Relaxed structures from a DFT study of cyclo[CH2CH2CHCHCH] adsorbed on Al/Co-terminated CoAl(110)

They can include metastable forms and reference structures, such as a clean host or a free molecule. Learned potentials proposed many of the starting structures, and made any amorphous part.

A slab (Al32C5Co32H7), relaxed in rev-vdW-DF2 with the first 32 atoms held:
76
Lattice="9.8332 0 0 -3.2777 9.2708 0 0 0 22.5" pbc="T T F"
Al 0 0 6
Co 2.458 0 6
Al 4.917 0 6
Co 7.375 0 6
Co -0.819 2.318 6
Al 1.639 2.318 6
Co 4.097 2.318 6
Al 6.555 2.318 6
Al -1.639 4.635 6
Co 0.819 4.635 6
Al 3.278 4.635 6
Co 5.736 4.635 6
Co -2.458 6.953 6
Al 0 6.953 6
Co 2.458 6.953 6
Al 4.917 6.953 6
Co 0.819 1.159 8.007
Al 3.278 1.159 8.007
Co 5.736 1.159 8.007
Al 8.194 1.159 8.007
Al 0 3.477 8.007
Co 2.458 3.477 8.007
Al 4.917 3.477 8.007
Co 7.375 3.477 8.007
Co -0.819 5.794 8.007
Al 1.639 5.794 8.007
Co 4.097 5.794 8.007
Al 6.555 5.794 8.007
Al -1.639 8.112 8.007
Co 0.819 8.112 8.007
Al 3.278 8.112 8.007
Co 5.736 8.112 8.007
Co 2.447 0.002 9.994
Al 4.902 0.01 10.017
Co -0.815 2.31 9.99
Al 1.639 2.317 10.014
Co 4.091 2.327 9.994
Al 6.554 2.316 9.999
Al -1.627 4.627 10.009
Co 0.828 4.633 9.99
Co 5.723 4.641 9.993
Co 2.475 6.945 10.006
Al 0.001 6.955 9.998
Co 7.366 6.964 9.99
Co 4.11 9.257 10.006
Al 3.28 4.642 10.06
Al 4.916 6.953 10.056
Al 6.55 9.267 10.06
Co 5.743 1.201 11.931
Co 7.355 3.451 11.921
Co -0.803 5.823 11.921
Co 0.779 8.09 11.93
Co 0.833 1.195 11.957
Co 2.429 3.451 11.956
Al 6.62 5.751 12.002
Al 3.196 8.167 12.044
Al 3.294 1.147 12.141
Al 8.198 1.167 12.102
Al -0.029 3.497 12.136
Al 4.896 3.495 12.121
Al 1.631 5.787 12.102
Co 4.127 5.83 12.125
Al -1.665 8.124 12.124
Co 5.712 8.073 12.124
C 4.437 7.265 13.864
C 4.408 5.821 14.132
C 5.77 7.824 14.132
H 3.56 7.863 14.183
H 6.254 4.613 14.432
H -2.249 6.591 14.516
H 3.494 5.42 14.58
H 5.801 8.825 14.573
C 5.703 5.464 14.877
C 6.563 6.761 14.906
H 5.452 5.147 15.903
H 6.693 7.106 15.946

A slab (Al32C5Co32H7), relaxed in rev-vdW-DF2 with the first 32 atoms held:
76
Lattice="9.8332 0 0 -3.2777 9.2708 0 0 0 22.5" pbc="T T F"
Al 0 0 6
Co 2.458 0 6
Al 4.917 0 6
Co 7.375 0 6
Co -0.819 2.318 6
Al 1.639 2.318 6
Co 4.097 2.318 6
Al 6.555 2.318 6
Al -1.639 4.635 6
Co 0.819 4.635 6
Al 3.278 4.635 6
Co 5.736 4.635 6
Co -2.458 6.953 6
Al 0 6.953 6
Co 2.458 6.953 6
Al 4.917 6.953 6
Co 0.819 1.159 8.007
Al 3.278 1.159 8.007
Co 5.736 1.159 8.007
Al 8.194 1.159 8.007
Al 0 3.477 8.007
Co 2.458 3.477 8.007
Al 4.917 3.477 8.007
Co 7.375 3.477 8.007
Co -0.819 5.794 8.007
Al 1.639 5.794 8.007
Co 4.097 5.794 8.007
Al 6.555 5.794 8.007
Al -1.639 8.112 8.007
Co 0.819 8.112 8.007
Al 3.278 8.112 8.007
Co 5.736 8.112 8.007
Al 0 0.001 9.992
Co 7.351 0.022 10.028
Al 1.628 2.325 10.005
Co 4.122 2.302 10.011
Co 9.006 2.322 9.986
Al -1.638 4.632 10.004
Co 0.815 4.638 9.986
Al 3.277 4.638 9.993
Co 5.746 4.628 9.981
Co -2.448 6.948 9.987
Al 4.932 6.946 10.007
Co 2.437 6.973 10.019
Co -0.805 9.252 10.001
Al 6.556 2.315 10.062
Al -0.002 6.952 10.053
Al 1.636 9.27 10.074
Co 0.797 1.138 11.911
Co 2.478 3.491 11.92
Co -0.849 5.74 11.944
Co 4.091 5.775 11.914
Co 5.775 8.132 11.917
Al 3.191 1.183 12.005
Al 4.923 3.524 12.039
Co 7.412 3.512 11.954
Al 3.361 8.052 12.025
Al 8.237 1.187 12.098
Al 1.633 5.776 12.073
Al 6.538 5.811 12.15
Al -1.648 8.101 12.104
Co 0.79 8.141 12.143
Co 5.745 1.076 12.242
Al 0.035 3.458 12.15
H 5.251 1.961 13.584
C 1.67 7.97 13.975
C 2.666 9.085 13.953
C 0.36 8.54 14.144
C 5.253 1.06 14.396
H 1.955 6.999 14.394
H 3.658 8.889 14.38
H 3.06 1.417 14.47
H -0.431 7.917 14.571
C 3.815 0.661 14.757
H 5.798 1.611 15.177
H 3.74 0.564 15.857

A slab (Al32C5Co32H7), relaxed in rev-vdW-DF2 with the first 32 atoms held:
76
Lattice="9.8332 0 0 -3.2777 9.2708 0 0 0 22.5" pbc="T T F"
Al 0 0 6
Co 2.458 0 6
Al 4.917 0 6
Co 7.375 0 6
Co -0.819 2.318 6
Al 1.639 2.318 6
Co 4.097 2.318 6
Al 6.555 2.318 6
Al -1.639 4.635 6
Co 0.819 4.635 6
Al 3.278 4.635 6
Co 5.736 4.635 6
Co -2.458 6.953 6
Al 0 6.953 6
Co 2.458 6.953 6
Al 4.917 6.953 6
Co 0.819 1.159 8.007
Al 3.278 1.159 8.007
Co 5.736 1.159 8.007
Al 8.194 1.159 8.007
Al 0 3.477 8.007
Co 2.458 3.477 8.007
Al 4.917 3.477 8.007
Co 7.375 3.477 8.007
Co -0.819 5.794 8.007
Al 1.639 5.794 8.007
Co 4.097 5.794 8.007
Al 6.555 5.794 8.007
Al -1.639 8.112 8.007
Co 0.819 8.112 8.007
Al 3.278 8.112 8.007
Co 5.736 8.112 8.007
Al 4.918 0.001 10.014
Co 7.372 0.008 9.996
Al 1.652 2.309 10.007
Co 4.108 2.314 9.987
Co 8.993 2.333 10.024
Co 0.807 4.642 10.003
Al 3.273 4.639 9.994
Co 5.754 4.625 10.006
Al 8.192 4.632 10.045
Co -2.443 6.942 10.005
Al -0.004 6.946 10.045
Co 2.449 6.96 9.992
Al 4.904 6.964 10.008
Al -3.275 9.266 10.002
Co -0.813 9.262 9.992
Al 6.56 2.324 10.051
Co 0.816 1.139 11.92
Co 2.475 3.496 11.921
Co 4.071 5.783 11.919
Co 5.742 8.126 11.935
Co 5.72 1.146 11.955
Al 0.082 3.439 12.04
Al 6.469 5.835 12.027
Co 0.836 8.135 11.951
Al 8.207 1.129 12.095
Al 3.259 1.171 12.139
Al 4.883 3.483 12.054
Co -0.864 5.721 12.084
Al 1.648 5.806 12.107
Al -1.637 8.119 12.112
Al 3.294 8.101 12.147
Co 7.406 3.459 12.232
C -1.207 4.588 13.829
H -0.986 5.702 13.938
C 7.224 4.192 14.037
C 7.245 2.768 14.244
H 0.637 3.42 14.392
H 6.434 4.879 14.366
H 9.06 1.498 14.548
H 6.342 2.231 14.542
C -0.381 3.66 14.751
C 8.564 2.407 14.934
H -0.243 4.186 15.713
H 8.358 2.217 16.002

A slab (Al32C5Co32H7), relaxed in rev-vdW-DF2 with the first 32 atoms held:
76
Lattice="9.8332 0 0 -3.2777 9.2708 0 0 0 22.5" pbc="T T F"
Al 0 0 6
Co 2.458 0 6
Al 4.917 0 6
Co 7.375 0 6
Co -0.819 2.318 6
Al 1.639 2.318 6
Co 4.097 2.318 6
Al 6.555 2.318 6
Al -1.639 4.635 6
Co 0.819 4.635 6
Al 3.278 4.635 6
Co 5.736 4.635 6
Co -2.458 6.953 6
Al 0 6.953 6
Co 2.458 6.953 6
Al 4.917 6.953 6
Co 0.819 1.159 8.007
Al 3.278 1.159 8.007
Co 5.736 1.159 8.007
Al 8.194 1.159 8.007
Al 0 3.477 8.007
Co 2.458 3.477 8.007
Al 4.917 3.477 8.007
Co 7.375 3.477 8.007
Co -0.819 5.794 8.007
Al 1.639 5.794 8.007
Co 4.097 5.794 8.007
Al 6.555 5.794 8.007
Al -1.639 8.112 8.007
Co 0.819 8.112 8.007
Al 3.278 8.112 8.007
Co 5.736 8.112 8.007
Al 0.008 0.006 10.043
Co 2.462 0.014 10.03
Co -0.809 2.307 9.995
Al 1.64 2.321 10.028
Co 4.076 2.313 10.032
Al 6.559 2.323 9.993
Co 0.827 4.635 9.989
Al 3.273 4.629 10.05
Co 5.729 4.641 9.99
Al 8.181 4.645 10.008
Co 2.459 6.943 9.998
Al -0.004 6.952 9.999
Al 4.914 6.954 10.014
Co 7.364 6.959 9.988
Al 1.653 9.261 10.016
Co 4.109 9.27 9.993
Co 5.811 1.172 11.906
Co 7.348 3.469 11.93
Co -0.822 5.824 11.927
Co 0.829 8.047 11.927
Co 5.721 8.091 11.95
Al -0.089 3.545 12.018
Co 4.112 5.817 11.955
Al 3.402 1.088 12.14
Al 8.221 1.163 12.131
Co 0.849 1.252 12.054
Co 2.411 3.43 12.097
Al 4.915 3.495 12.073
Al 1.642 5.762 12.13
Al 6.567 5.785 12.15
Al -1.659 8.111 12.073
Al 3.276 8.115 12.129
H 0.892 1.453 13.731
C 1.95 2.002 13.67
C 2.001 3.392 14.104
C 3.111 1.261 14.232
H 1.049 3.872 14.365
H 2.905 0.268 14.641
H 4.928 2.44 14.609
H 3.706 4.445 15.026
C 3.943 2.237 15.066
C 3.099 3.537 15.156
H 4.156 1.819 16.062
H 2.615 3.61 16.146
